Relaxed structures from a DFT study of Bi on Si's site at the extrinsic stacking fault on (111) in SiC (F-43m)

They can include metastable forms and reference structures, such as a clean host or a free molecule. Learned potentials proposed many of the starting structures, and made any amorphous part.

A guest at one site (BiC120Si119, charge +1), relaxed in r2SCAN:
240
Lattice="9.2414 -5.3355 0 0 10.671 0 0 0 25.1666" pbc="T T T"
C 4.622 -2.668 1.877
C 7.702 -2.668 1.877
C 0.001 0 1.878
C 3.081 0 1.877
C 6.162 0 1.876
C 1.541 2.667 1.877
C 4.621 2.667 1.877
C 7.702 2.668 1.877
C 0.001 5.336 1.877
C 3.081 5.335 1.876
C 6.162 5.335 1.877
C 1.541 8.004 1.877
Si 6.162 -3.558 2.5
Si 1.541 -0.889 2.5
Si 4.621 -0.889 2.498
Si 7.702 -0.89 2.498
Si 0.001 1.778 2.5
Si 3.08 1.778 2.5
Si 6.162 1.778 2.498
Si 1.541 4.446 2.498
Si 4.622 4.446 2.498
Si 7.702 4.446 2.5
Si 0.001 7.115 2.5
Si 3.081 7.114 2.498
C 6.162 -3.558 4.388
C 1.541 -0.889 4.389
C 4.621 -0.889 4.386
C 7.702 -0.89 4.386
C 0.001 1.778 4.389
C 3.08 1.778 4.388
C 6.163 1.779 4.386
C 1.541 4.445 4.385
C 4.622 4.447 4.386
C 7.702 4.446 4.389
C 0.001 7.115 4.388
C 3.08 7.114 4.386
Si 7.703 -4.447 5.01
Si 3.082 -1.779 5.007
Si 6.16 -1.778 5.005
Si 1.54 0.889 5.01
Si 4.623 0.89 5.005
Si 7.702 0.887 5.005
Si 0.001 3.558 5.007
Si 3.083 3.558 5.005
Si 6.161 3.557 5.007
Si 1.541 6.223 5.005
Si 4.62 6.226 5.005
Si 0.001 8.894 5.01
C 7.702 -4.446 6.905
C 3.081 -1.779 6.898
C 6.158 -1.777 6.894
C 1.541 0.889 6.905
C 4.625 0.892 6.894
C 7.702 0.885 6.894
C 0.001 3.557 6.898
C 3.085 3.559 6.894
C 6.161 3.557 6.898
C 1.54 6.22 6.894
C 4.618 6.227 6.894
C 0.001 8.893 6.905
Si 4.621 -2.667 7.518
Si 7.696 -2.662 7.51
Si 0.001 0 7.527
Si 3.09 0.002 7.51
Si 6.162 0 7.515
Si 1.547 2.674 7.51
Si 4.622 2.668 7.518
Si 7.7 2.659 7.51
Si 0.001 5.335 7.518
Si 3.081 5.335 7.515
Si 6.153 5.338 7.51
Si 1.543 7.995 7.51
C 4.622 -2.668 9.414
C 7.69 -2.656 9.397
C 3.097 0.004 9.397
C 6.162 0 9.407
C 1.552 2.68 9.397
C 4.62 2.667 9.414
C 7.697 2.652 9.397
C 0.001 5.337 9.414
C 3.081 5.336 9.407
C 6.145 5.339 9.397
C 1.546 7.987 9.397
C 0.001 0 9.451
Si 6.162 -3.557 10.036
Si 1.582 -0.913 9.989
Si 4.632 -0.892 10.039
Si 7.699 -0.879 10.039
Si 0.001 1.826 9.989
Si 3.081 1.779 10.036
Si 6.154 1.77 10.039
Si 4.611 4.444 10.039
Si 7.661 4.423 9.989
Si 1.544 4.457 10.039
Si 0.001 7.114 10.036
Si 3.089 7.106 10.039
C 6.171 -3.562 11.941
C 1.741 -1.005 11.866
C 4.655 -0.9 11.941
C 7.694 -0.855 11.941
C 3.072 1.773 11.941
C 6.135 1.755 11.941
C 0 2.01 11.866
C 7.501 4.331 11.866
C 4.588 4.436 11.941
C 1.548 4.481 11.941
C 0 7.125 11.941
C 3.107 7.091 11.941
Si 4.628 -2.672 12.574
Si 7.667 -2.606 12.576
Bi 0 0 12.59
Si 3.152 -0.001 12.576
Si 6.161 0 12.576
Si 7.665 2.607 12.576
Si 1.575 2.73 12.576
Si 4.614 2.664 12.574
Si 0 5.344 12.574
Si 3.081 5.336 12.576
Si 6.09 5.334 12.576
Si 1.577 7.943 12.576
C 4.622 -2.668 14.462
C 7.702 -2.668 14.464
C 3.08 0 14.464
C 6.161 0 14.463
C 1.54 2.667 14.464
C 4.62 2.668 14.462
C 7.702 2.669 14.464
C 0 5.337 14.462
C 3.081 5.336 14.463
C 6.162 5.336 14.464
C 1.54 8.005 14.464
C 0 0 14.724
Si 3.084 -1.78 15.108
Si 6.157 -1.775 15.107
Si 4.626 0.891 15.107
Si 7.7 0.884 15.107
Si 0 3.561 15.108
Si 3.085 3.561 15.107
Si 6.158 3.556 15.108
Si 1.542 6.22 15.107
Si 4.616 6.227 15.107
Si 7.662 -4.423 15.168
Si 1.58 0.912 15.168
Si 0 8.847 15.168
C 7.686 -4.437 17.033
C 3.079 -1.777 16.997
C 6.16 -1.777 16.995
C 1.556 0.899 17.033
C 4.623 0.89 16.995
C 7.701 0.888 16.995
C 0 3.555 16.997
C 3.082 3.559 16.995
C 6.163 3.558 16.997
C 1.541 6.224 16.995
C 4.619 6.225 16.995
C 0 8.875 17.033
Si 4.621 -2.667 17.627
Si 7.698 -2.658 17.642
Si 0 0 17.641
Si 3.091 -0.001 17.642
Si 6.161 0 17.627
Si 1.544 2.677 17.642
Si 4.621 2.668 17.627
Si 7.695 2.66 17.642
Si 0 5.336 17.627
Si 3.081 5.336 17.627
Si 6.151 5.334 17.642
Si 1.547 7.996 17.642
C 4.622 -2.668 19.508
C 7.701 -2.663 19.517
C 0 0 19.516
C 3.085 -0.002 19.517
C 6.161 0 19.508
C 1.541 2.672 19.517
C 4.62 2.667 19.508
C 7.698 2.666 19.517
C 0 5.337 19.508
C 3.081 5.336 19.508
C 6.157 5.333 19.517
C 1.544 8.001 19.517
Si 6.161 -3.557 20.142
Si 1.543 -0.89 20.144
Si 4.624 -0.891 20.143
Si 7.702 -0.886 20.143
Si 0 1.781 20.144
Si 3.081 1.779 20.142
Si 6.158 1.777 20.143
Si 1.54 4.45 20.143
Si 4.618 4.445 20.143
Si 7.7 4.445 20.144
Si 0 7.114 20.142
Si 3.084 7.113 20.143
C 6.161 -3.557 22.023
C 1.541 -0.89 22.024
C 4.623 -0.89 22.023
C 7.702 -0.887 22.023
C 0 1.779 22.024
C 3.081 1.778 22.023
C 6.16 1.778 22.023
C 1.54 4.448 22.023
C 4.62 4.445 22.023
C 7.701 4.446 22.024
C 0 7.114 22.023
C 3.082 7.113 22.023
Si 7.702 -4.446 22.65
Si 3.082 -1.779 22.65
Si 6.162 -1.779 22.651
Si 1.541 0.889 22.65
Si 4.621 0.889 22.651
Si 7.701 0.89 22.651
Si 0 3.558 22.65
Si 3.08 3.557 22.651
Si 6.16 3.556 22.65
Si 1.541 6.226 22.651
Si 4.622 6.224 22.651
Si 0 8.893 22.65
C 7.702 -4.446 24.533
C 3.081 -1.779 24.533
C 6.162 -1.779 24.533
C 1.541 0.889 24.533
C 4.621 0.889 24.533
C 7.702 0.89 24.533
C 0.001 3.557 24.533
C 3.08 3.557 24.533
C 6.161 3.557 24.533
C 1.541 6.225 24.533
C 4.622 6.224 24.533
C 0.001 8.893 24.533
Si 4.622 -2.668 25.158
Si 7.702 -2.668 25.158
Si 0.001 0 25.158
Si 3.081 0 25.158
Si 6.161 0 25.158
Si 1.54 2.667 25.158
Si 4.621 2.667 25.158
Si 7.702 2.668 25.158
Si 0.001 5.336 25.158
Si 3.081 5.335 25.158
Si 6.162 5.335 25.158
Si 1.541 8.004 25.158

A guest at one site (BiC120Si119, charge +1), relaxed in r2SCAN:
240
Lattice="9.2414 -5.3355 0 0 10.671 0 0 0 25.1666" pbc="T T T"
Si 4.622 -2.668 -0.002
Si 7.703 -2.668 0
Si 0 0 -0.001
Si 3.082 0 -0.001
Si 6.163 -0.001 -0.002
Si 1.541 2.668 -0.001
Si 4.62 2.667 0
Si 7.701 2.667 -0.002
Si 0.001 5.337 -0.002
Si 3.081 5.337 -0.002
Si 6.16 5.335 -0.002
Si 1.541 8.004 0
C 4.622 -2.668 1.882
C 7.703 -2.668 1.883
C 0 0 1.883
C 3.081 0 1.883
C 6.162 0 1.882
C 1.541 2.668 1.883
C 4.62 2.667 1.883
C 7.701 2.667 1.882
C 0.001 5.336 1.882
C 3.081 5.336 1.882
C 6.161 5.335 1.882
C 1.541 8.004 1.883
Si 6.162 -3.557 2.506
Si 1.541 -0.889 2.508
Si 4.622 -0.89 2.507
Si 7.702 -0.89 2.506
Si 0.001 1.778 2.508
Si 3.081 1.778 2.508
Si 6.161 1.778 2.506
Si 1.541 4.447 2.507
Si 4.621 4.446 2.506
Si 7.701 4.446 2.507
Si 0.001 7.115 2.506
Si 3.081 7.115 2.506
C 6.162 -3.557 4.392
C 1.541 -0.889 4.394
C 4.622 -0.89 4.393
C 7.702 -0.89 4.392
C 0.001 1.778 4.394
C 3.081 1.778 4.394
C 6.161 1.778 4.392
C 1.541 4.447 4.393
C 4.621 4.446 4.392
C 7.701 4.446 4.393
C 0.001 7.114 4.392
C 3.081 7.114 4.392
Si 7.702 -4.447 5.016
Si 3.081 -1.779 5.016
Si 6.162 -1.779 5.015
Si 1.541 0.889 5.017
Si 4.621 0.889 5.016
Si 7.702 0.889 5.012
Si 0.001 3.557 5.016
Si 3.081 3.557 5.016
Si 6.161 3.557 5.015
Si 1.541 6.225 5.015
Si 4.621 6.225 5.012
Si 0 8.893 5.016
C 7.701 -4.447 6.905
C 3.081 -1.779 6.905
C 6.162 -1.779 6.903
C 1.541 0.889 6.907
C 4.621 0.889 6.905
C 7.702 0.889 6.899
C 0 3.557 6.905
C 3.081 3.557 6.905
C 6.161 3.556 6.903
C 1.541 6.226 6.903
C 4.621 6.225 6.899
C 0 8.892 6.905
Si 7.702 -2.668 7.524
Si 0 -0.001 7.525
Si 3.082 -0.001 7.525
Si 6.164 0 7.521
Si 9.24 0.002 7.521
Si 1.541 2.669 7.525
Si 4.621 2.668 7.524
Si 7.7 2.665 7.521
Si 3.082 5.338 7.521
Si 6.159 5.336 7.521
Si 1.541 8.003 7.524
Si 4.622 8.001 7.521
C 7.702 -2.668 9.416
C 3.084 -0.002 9.418
C 6.167 0 9.41
C 9.239 0.005 9.41
C 1.541 2.671 9.418
C 4.621 2.667 9.416
C 7.699 2.663 9.41
C 3.083 5.34 9.41
C 6.156 5.335 9.41
C 9.239 5.334 9.418
C 1.541 8.004 9.416
C 4.624 7.999 9.41
Si 9.24 -3.556 10.036
Si 4.634 -0.897 10.025
Si 7.705 -0.889 10.04
Si 3.082 1.779 10.036
Si 6.16 1.775 10.04
Si 9.24 1.782 10.04
Si 4.617 4.446 10.04
Si 7.689 4.439 10.025
Si 1.541 4.461 10.025
Si 3.083 7.117 10.04
Si 6.163 7.111 10.04
Si 1.541 9.78 10.036
C 1.54 -0.887 11.942
C 4.648 -0.905 11.913
C 7.71 -0.891 11.94
C 0.002 1.778 11.942
C 3.079 1.778 11.942
C 6.155 1.772 11.94
C 9.239 1.787 11.94
C 4.612 4.445 11.94
C 7.674 4.431 11.913
C 1.541 4.478 11.913
C 3.084 7.122 11.94
C 6.167 7.107 11.94
Si 3.118 -0.021 12.501
Si 1.54 2.71 12.501
Si 9.205 5.314 12.501
Si 4.632 -2.675 12.558
Si 7.702 -2.668 12.563
Si 6.173 -0.006 12.558
Si 4.62 2.667 12.563
Si 7.691 2.661 12.558
Si -0.001 5.348 12.558
Si 3.082 5.349 12.558
Si 6.149 5.33 12.558
Si 1.54 8.004 12.563
C 3.284 -0.117 14.37
C 1.541 2.902 14.37
C 9.039 5.218 14.37
C 7.713 -2.674 14.46
C 6.196 -0.014 14.453
C 9.237 0.038 14.453
C 7.671 2.645 14.453
C 4.61 2.661 14.46
C 6.126 5.321 14.453
C 3.086 5.373 14.453
C 1.541 8.016 14.46
C 4.651 7.98 14.453
Si 6.172 -1.785 15.096
Si 9.213 -1.713 15.094
Bi 1.541 0.889 15.099
Si 4.692 0.881 15.094
Si 7.702 0.889 15.094
Si 9.2 3.5 15.094
Si 3.109 3.622 15.094
Si 6.151 3.551 15.096
Si 1.541 6.237 15.096
Si 4.621 6.225 15.094
Si 7.631 6.217 15.094
Si 3.123 8.835 15.094
C 3.084 -1.775 16.988
C 6.165 -1.781 16.989
C 4.62 0.885 16.988
C 7.702 0.889 16.989
C 0.005 3.558 16.988
C 3.076 3.558 16.988
C 6.158 3.555 16.989
C 9.239 3.56 16.988
C 1.541 6.229 16.989
C 4.621 6.225 16.989
C 7.703 6.22 16.988
C 1.541 0.889 17.244
Si 4.628 -2.67 17.626
Si 7.703 -2.668 17.623
Si 6.167 -0.005 17.626
Si 4.62 2.667 17.623
Si 7.695 2.665 17.626
Si 0.002 5.343 17.626
Si 3.08 5.343 17.626
Si 6.156 5.331 17.626
Si 1.541 8.005 17.623
Si 3.121 -0.023 17.687
Si 1.541 2.714 17.687
Si 9.202 5.313 17.687
C 4.624 -2.668 19.508
C 7.704 -2.669 19.505
C 3.096 -0.009 19.547
C 6.163 -0.002 19.508
C 1.541 2.685 19.547
C 4.619 2.666 19.505
C 7.699 2.668 19.508
C 0.002 5.338 19.508
C 3.08 5.338 19.508
C 6.16 5.333 19.508
C 9.227 5.327 19.547
C 1.541 8.006 19.505
Si 7.704 -0.889 20.14
Si 6.16 1.776 20.14
Si 4.619 4.446 20.14
Si -0.001 7.116 20.14
Si 3.082 7.116 20.14
Si 6.163 7.112 20.141
Si 9.237 -3.554 20.157
Si 4.634 -0.897 20.16
Si 3.086 1.781 20.157
Si 7.689 4.439 20.16
Si 1.541 4.461 20.16
Si 1.541 9.776 20.157
C 6.163 -3.558 22.022
C 4.628 -0.893 22.034
C 7.703 -0.89 22.022
C -0.001 1.779 22.032
C 3.082 1.779 22.032
C 6.16 1.777 22.022
C 4.62 4.446 22.022
C 7.695 4.443 22.034
C 1.541 4.454 22.034
C 0 7.116 22.022
C 3.081 7.116 22.022
C 1.541 9.78 22.032
Si 3.083 -1.78 22.659
Si 6.166 -1.781 22.658
Si 1.541 0.889 22.66
Si 4.623 0.888 22.659
Si 7.702 0.889 22.652
Si 0.001 3.559 22.659
Si 3.081 3.559 22.659
Si 6.157 3.554 22.658
Si 9.24 3.556 22.659
Si 1.541 6.23 22.658
Si 4.621 6.225 22.652
Si 7.7 6.223 22.659
C 7.701 -4.447 24.539
C 3.082 -1.779 24.539
C 6.164 -1.78 24.539
C 1.541 0.889 24.54
C 4.622 0.889 24.539
C 7.702 0.889 24.535
C 0.001 3.558 24.539
C 3.081 3.558 24.539
C 6.159 3.555 24.539
C 1.541 6.228 24.539
C 4.621 6.225 24.535
C 0 8.892 24.539

A guest at one site (BiC120Si119, charge +1), relaxed in r2SCAN:
240
Lattice="9.2414 -5.3355 0 0 10.671 0 0 0 25.1666" pbc="T T T"
C 7.7 -2.668 1.874
C 0.002 0 1.87
C 3.08 -0.001 1.873
C 6.159 0 1.87
C 1.54 2.667 1.873
C 4.62 2.667 1.873
C 7.702 2.667 1.874
C -0.001 5.335 1.874
C 3.08 5.332 1.871
C 6.162 5.335 1.874
C 1.54 8.002 1.874
C 4.62 8.002 1.874
Si 6.161 -3.558 2.496
Si 1.54 -0.89 2.492
Si 4.62 -0.89 2.492
Si 7.697 -0.888 2.491
Si 0 1.778 2.492
Si 3.08 1.778 2.492
Si 6.161 1.778 2.492
Si 1.54 4.445 2.492
Si 4.621 4.445 2.492
Si 7.705 4.448 2.491
Si 0 7.113 2.496
Si 3.08 7.109 2.491
C 6.161 -3.558 4.389
C 1.542 -0.891 4.384
C 4.619 -0.891 4.384
C 7.693 -0.885 4.379
C 0 1.78 4.384
C 3.08 1.778 4.385
C 6.161 1.78 4.384
C 1.538 4.444 4.384
C 4.622 4.444 4.384
C 7.71 4.451 4.379
C 0 7.113 4.389
C 3.08 7.104 4.379
Si 7.704 -4.445 5.006
Si 6.157 -1.778 5.006
Si 9.229 -1.772 4.99
Si 1.54 0.888 5
Si 4.621 0.888 5
Si 7.698 0.891 5.006
Si 3.08 3.557 5
Si 6.173 3.563 4.99
Si 1.539 6.221 5.006
Si 4.621 6.221 5.006
Si 0.003 8.893 5.006
Si 3.08 8.878 4.99
C 7.707 -4.441 6.901
C 6.153 -1.777 6.901
C 9.215 -1.764 6.873
C 1.542 0.89 6.902
C 4.619 0.89 6.902
C 7.695 0.895 6.901
C 3.08 3.554 6.902
C 6.187 3.572 6.874
C 1.538 6.216 6.901
C 4.623 6.216 6.901
C 0.008 8.894 6.901
C 3.08 8.862 6.873
Si 7.69 -2.663 7.521
Si 0.001 0 7.527
Si 3.08 -0.043 7.465
Si 6.16 0 7.527
Si 9.231 0.007 7.521
Si 1.504 2.688 7.465
Si 4.657 2.688 7.465
Si 7.713 2.673 7.521
Si 3.08 5.334 7.527
Si 6.171 5.342 7.521
Si 1.539 7.99 7.52
Si 4.622 7.99 7.521
C 3.081 -0.236 9.334
C 1.336 2.785 9.334
C 4.824 2.785 9.334
C 7.666 -2.654 9.416
C 0.012 0.006 9.424
C 6.15 0.006 9.424
C 9.211 0.022 9.416
C 7.736 2.682 9.416
C 3.081 5.322 9.424
C 6.191 5.358 9.416
C 1.535 7.965 9.416
C 4.626 7.965 9.416
Si 6.161 -3.557 10.057
Si 9.17 -3.55 10.057
Si 4.65 -0.955 10.057
Si 7.691 -0.884 10.059
Bi 3.08 1.778 10.06
Si 6.232 1.786 10.057
Si 1.498 4.503 10.057
Si 4.663 4.503 10.057
Si 7.712 4.452 10.059
Si 0 7.114 10.057
Si 3.081 7.101 10.059
Si 1.512 9.716 10.057
C 6.161 -3.557 11.952
C 1.545 -0.891 11.951
C 4.617 -0.891 11.951
C 7.698 -0.888 11.952
C 0.001 1.782 11.951
C 6.16 1.782 11.951
C 1.537 4.443 11.951
C 4.624 4.443 11.951
C 7.705 4.448 11.952
C 0 7.114 11.952
C 3.081 7.11 11.952
C 3.081 1.778 12.205
Si 7.695 -2.664 12.588
Si 0.001 0 12.586
Si 3.081 -0.046 12.649
Si 6.16 0 12.586
Si 9.235 0.002 12.588
Si 1.501 2.69 12.649
Si 4.66 2.69 12.649
Si 7.707 2.672 12.588
Si 3.081 5.334 12.586
Si 6.168 5.338 12.588
Si 1.541 7.995 12.588
Si 4.62 7.995 12.588
C 7.7 -2.666 14.47
C 0.002 0.001 14.468
C 3.081 -0.018 14.508
C 6.159 0.001 14.468
C 9.239 0 14.47
C 1.526 2.676 14.508
C 4.636 2.676 14.508
C 7.703 2.67 14.47
C 3.081 5.333 14.468
C 6.164 5.335 14.47
C 1.542 8 14.47
C 4.62 8 14.47
Si 7.702 -4.444 15.108
Si 6.159 -1.779 15.108
Si 9.229 -1.772 15.126
Si 1.536 0.886 15.123
Si 4.626 0.886 15.123
Si 7.701 0.891 15.108
Si 3.081 3.562 15.123
Si 6.174 3.564 15.126
Si 1.539 6.222 15.108
Si 4.623 6.222 15.108
Si 0.003 8.892 15.108
Si 3.081 8.877 15.126
C 7.702 -4.445 16.995
C 6.159 -1.779 16.995
C 9.236 -1.776 17.006
C 1.54 0.888 17.004
C 4.622 0.888 17.004
C 7.7 0.89 16.995
C 3.081 3.557 17.004
C 6.167 3.56 17.006
C 1.54 6.223 16.995
C 4.622 6.223 16.995
C 0.002 8.892 16.995
C 3.081 8.885 17.006
Si 7.698 -2.668 17.628
Si 3.081 -0.003 17.629
Si 6.162 -0.001 17.627
Si 9.24 0.002 17.628
Si 1.538 2.668 17.629
Si 4.623 2.668 17.629
Si 7.704 2.668 17.628
Si 3.081 5.336 17.627
Si 6.163 5.337 17.628
Si 9.24 5.334 17.627
Si 1.539 8 17.628
Si 4.622 8 17.628
C 4.622 -2.669 19.508
C 7.7 -2.669 19.508
C 3.081 -0.002 19.509
C 6.162 -0.001 19.507
C 1.54 2.667 19.509
C 4.621 2.667 19.509
C 7.703 2.667 19.508
C 0 5.336 19.508
C 3.081 5.336 19.507
C 6.161 5.336 19.508
C 1.539 8.002 19.508
C -0.001 10.67 19.507
Si 6.161 -3.558 20.137
Si 4.621 -0.891 20.135
Si 7.701 -0.89 20.136
Si -0.001 1.778 20.135
Si 3.081 1.778 20.135
Si 6.162 1.778 20.135
Si 1.54 4.446 20.135
Si 4.621 4.446 20.135
Si 7.701 4.445 20.136
Si 0 7.113 20.137
Si 3.081 7.113 20.136
Si 1.54 9.78 20.135
C 6.161 -3.558 22.02
C 4.621 -0.89 22.018
C 7.701 -0.89 22.019
C 0 1.778 22.018
C 3.08 1.778 22.018
C 6.161 1.778 22.018
C 1.54 4.446 22.018
C 4.621 4.446 22.018
C 7.701 4.445 22.019
C 0 7.113 22.02
C 3.08 7.113 22.019
C 1.54 9.781 22.018
Si 7.701 -4.447 22.644
Si 3.08 -1.779 22.644
Si 6.161 -1.779 22.644
Si 1.54 0.888 22.643
Si 4.621 0.888 22.643
Si 7.701 0.888 22.644
Si 0 3.556 22.644
Si 3.08 3.556 22.643
Si 6.161 3.556 22.644
Si 1.54 6.224 22.644
Si 4.621 6.224 22.644
Si 0 8.892 22.644
C 7.701 -4.447 24.529
C 6.161 -1.779 24.529
C 1.541 0.889 24.528
C 4.62 0.889 24.528
C 7.701 0.888 24.529
C 0 3.556 24.53
C 3.08 3.556 24.528
C 6.161 3.556 24.53
C 1.54 6.224 24.529
C 4.621 6.224 24.529
C 0 8.892 24.529
C 3.08 8.891 24.53
Si 7.701 -2.669 25.152
Si 0.001 0 25.15
Si 3.08 -0.001 25.151
Si 6.16 0 25.15
Si 1.54 2.667 25.151
Si 4.62 2.667 25.151
Si 7.701 2.667 25.152
Si 0 5.335 25.152
Si 3.08 5.334 25.15
Si 6.161 5.335 25.152
Si 1.54 8.002 25.152
Si 4.621 8.002 25.152

A guest at one site (BiC120Si119, charge +1), relaxed in r2SCAN:
240
Lattice="9.2414 -5.3355 0 0 10.671 0 0 0 25.1666" pbc="T T T"
Si 4.625 -2.671 0.007
Si 7.701 -2.665 0.007
Si 0 0 0.008
Si 3.082 -0.002 0.007
Si 6.161 0 0.001
Si 1.54 2.67 0.007
Si 4.616 2.665 0.007
Si 7.699 2.667 0.007
Si 0 5.341 0.007
Si 3.08 5.335 0.001
Si 6.159 5.334 0.007
Si 1.542 8.002 0.007
C 4.623 -2.669 1.888
C 7.701 -2.667 1.888
C 0 0 1.888
C 3.081 -0.001 1.888
C 6.161 0 1.884
C 1.54 2.668 1.888
C 4.618 2.666 1.888
C 7.7 2.667 1.888
C 0 5.338 1.888
C 3.08 5.335 1.884
C 6.16 5.335 1.888
C 1.541 8.003 1.888
Si 6.162 -3.558 2.515
Si 1.541 -0.89 2.514
Si 4.622 -0.89 2.513
Si 7.701 -0.888 2.513
Si 0 1.779 2.514
Si 3.079 1.778 2.515
Si 6.16 1.778 2.513
Si 1.54 4.447 2.513
Si 4.62 4.445 2.513
Si 7.701 4.446 2.514
Si 0 7.115 2.515
Si 3.082 7.113 2.513
C 6.162 -3.558 4.398
C 1.54 -0.889 4.398
C 4.621 -0.89 4.397
C 7.701 -0.889 4.397
C 0 1.778 4.398
C 3.08 1.778 4.398
C 6.16 1.778 4.397
C 1.54 4.447 4.397
C 4.62 4.446 4.397
C 7.701 4.446 4.398
C 0 7.115 4.398
C 3.081 7.114 4.397
Si 7.701 -4.447 5.023
Si 3.081 -1.779 5.022
Si 6.161 -1.779 5.022
Si 1.54 0.889 5.023
Si 4.62 0.889 5.022
Si 7.701 0.89 5.022
Si 0 3.557 5.022
Si 3.08 3.557 5.022
Si 6.16 3.557 5.022
Si 1.54 6.225 5.022
Si 4.621 6.224 5.022
Si 0 8.893 5.023
C 7.701 -4.447 6.909
C 3.081 -1.779 6.908
C 6.162 -1.779 6.907
C 1.54 0.889 6.909
C 4.62 0.889 6.907
C 7.701 0.89 6.907
C 0 3.557 6.908
C 3.08 3.557 6.907
C 6.161 3.557 6.908
C 1.54 6.225 6.907
C 4.621 6.224 6.907
C 0 8.893 6.909
Si 4.621 -2.668 7.528
Si 7.702 -2.668 7.53
Si 0 0 7.531
Si 3.08 -0.001 7.53
Si 6.161 0 7.528
Si 1.54 2.668 7.53
Si 4.62 2.667 7.528
Si 7.701 2.668 7.53
Si 0 5.336 7.528
Si 3.08 5.335 7.528
Si 6.161 5.335 7.53
Si 1.54 8.004 7.53
C 4.621 -2.668 9.415
C 7.702 -2.668 9.419
C 0 0 9.42
C 3.08 -0.001 9.419
C 6.161 0 9.415
C 1.539 2.668 9.419
C 4.62 2.667 9.415
C 7.7 2.668 9.419
C 0 5.336 9.415
C 3.08 5.335 9.415
C 6.161 5.335 9.419
C 1.541 8.004 9.419
Si 6.16 -3.557 10.042
Si 1.539 -0.889 10.045
Si 4.622 -0.891 10.04
Si 7.701 -0.887 10.04
Si 0 1.778 10.045
Si 3.081 1.779 10.042
Si 6.159 1.778 10.04
Si 1.54 4.448 10.04
Si 4.619 4.445 10.04
Si 7.702 4.447 10.045
Si 0 7.113 10.042
Si 3.083 7.113 10.04
C 6.161 -3.557 11.937
C 1.54 -0.889 11.945
C 4.624 -0.893 11.933
C 7.702 -0.884 11.933
C 0 1.778 11.945
C 3.08 1.778 11.937
C 6.156 1.777 11.933
C 4.617 4.443 11.933
C 7.701 4.446 11.945
C 1.539 4.451 11.934
C 0 7.114 11.937
C 3.085 7.112 11.933
Si 7.699 -2.659 12.547
Si 3.089 -0.003 12.547
Si 1.542 2.676 12.547
Si 7.694 2.662 12.547
Si 6.152 5.333 12.547
Si 1.546 7.997 12.547
Si 4.622 -2.669 12.556
Si 0 0 12.565
Si 6.161 0 12.553
Si 4.619 2.667 12.556
Si 0 5.337 12.556
Si 3.08 5.335 12.553
C 7.696 -2.652 14.434
C 3.096 -0.004 14.434
C 6.161 0 14.444
C 1.545 2.684 14.434
C 7.689 2.656 14.434
C 3.08 5.335 14.444
C 6.145 5.331 14.434
C 1.551 7.991 14.434
C 4.619 -2.667 14.451
C 0 0 14.488
C 4.621 2.668 14.451
C 0 5.334 14.451
Si 7.66 -4.423 15.027
Si 1.581 0.913 15.027
Si 0 8.845 15.027
Si 3.08 -1.779 15.073
Si 6.153 -1.771 15.077
Si 4.631 0.891 15.077
Si 7.697 0.879 15.077
Si 0 3.557 15.073
Si 3.088 3.565 15.077
Si 6.161 3.557 15.073
Si 1.543 6.214 15.077
Si 4.61 6.227 15.077
C 7.501 -4.331 16.904
C 1.74 1.004 16.904
C 0 8.661 16.904
C 3.071 -1.774 16.978
C 6.135 -1.755 16.978
C 4.654 0.9 16.978
C 7.693 0.855 16.978
C 0 3.546 16.978
C 3.106 3.58 16.978
C 6.17 3.562 16.978
C 1.548 6.19 16.978
C 4.587 6.235 16.978
Si 4.614 -2.664 17.611
Si 7.665 -2.607 17.613
Bi 0 0 17.632
Si 3.151 0.001 17.613
Si 6.161 0 17.615
Si 7.666 2.606 17.613
Si 1.576 2.728 17.613
Si 4.627 2.671 17.611
Si 0 5.327 17.611
Si 3.08 5.335 17.615
Si 6.09 5.336 17.613
Si 1.575 7.941 17.613
C 4.62 -2.668 19.5
C 7.702 -2.669 19.502
C 3.079 -0.001 19.502
C 6.161 0 19.504
C 1.539 2.667 19.502
C 4.621 2.668 19.5
C 7.701 2.669 19.502
C 0 5.335 19.5
C 3.08 5.335 19.504
C 6.162 5.335 19.502
C 1.54 8.004 19.502
C 0 0 19.769
Si 6.158 -3.556 20.139
Si 4.626 -0.893 20.141
Si 7.701 -0.883 20.141
Si 3.083 1.78 20.139
Si 6.155 1.775 20.141
Si 4.615 4.443 20.141
Si 1.54 4.452 20.141
Si 0 7.111 20.139
Si 3.086 7.111 20.141
Si 1.58 -0.913 20.203
Si 0 1.825 20.203
Si 7.661 4.423 20.203
C 6.162 -3.558 22.022
C 4.622 -0.892 22.024
C 7.702 -0.887 22.024
C 3.079 1.778 22.022
C 6.158 1.778 22.024
C 1.539 4.448 22.024
C 4.619 4.444 22.024
C 0 7.115 22.022
C 3.083 7.114 22.024
C 1.556 -0.899 22.063
C 0 1.797 22.063
C 7.685 4.437 22.063
Si 7.696 -4.443 22.672
Si 3.093 -1.786 22.676
Si 6.163 -1.779 22.656
Si 1.545 0.892 22.672
Si 4.62 0.887 22.656
Si 7.7 0.891 22.656
Si 6.148 3.549 22.676
Si 0 3.572 22.676
Si 3.078 3.557 22.656
Si 1.542 6.227 22.656
Si 4.622 6.222 22.656
Si 0 8.886 22.672
C 7.699 -4.446 24.548
C 6.162 -1.779 24.538
C 1.542 0.89 24.548
C 4.619 0.888 24.538
C 7.701 0.891 24.538
C 3.079 3.556 24.538
C 1.54 6.226 24.538
C 4.622 6.224 24.538
C 0 8.891 24.548
C 3.087 -1.782 24.55
C 0 3.564 24.55
C 6.154 3.553 24.551
